Relaxed crystal structures

CaCd3S4 (Pm-3m), relaxed in r2SCAN:
{"group": "Pm-3m", "cell": {"a": 5.518}, "sites": [["Ca", "1a", 0, 0, 0], ["Cd", "3c", 0, 0.5, 0.5], ["S", "1b", 0.5, 0.5, 0.5], ["S", "3d", 0.5, 0, 0]]}

Cd3BeTe4 (R3m), relaxed in r2SCAN+rVV10:
{"group": "R3m", "cell": {"a": 4.441, "c": 44.266}, "sites": [["Be", "3a", 0, 0, 0], ["Cd", "3a", 0, 0, 0.2547], ["Cd", "3a", 0, 0, 0.5002], ["Cd", "3a", 0, 0, 0.7458], ["Te", "3a", 0, 0, 0.0547], ["Te", "3a", 0, 0, 0.3182], ["Te", "3a", 0, 0, 0.5632], ["Te", "3a", 0, 0, 0.8088]]}

Cd3BeTe4 (Pmn21), relaxed in r2SCAN+rVV10:
{"group": "Pmn2_1", "cell": {"a": 8.852, "b": 7.674, "c": 7.31}, "sites": [["Be", "2a", 0, 0.8285, 0], ["Cd", "2a", 0, 0.1559, 0.5007], ["Cd", "4b", 0.2477, 0.3281, 0.0049], ["Te", "2a", 0, 0.8241, 0.3358], ["Te", "2a", 0, 0.1283, 0.8866], ["Te", "4b", 0.2723, 0.3216, 0.3894]]}
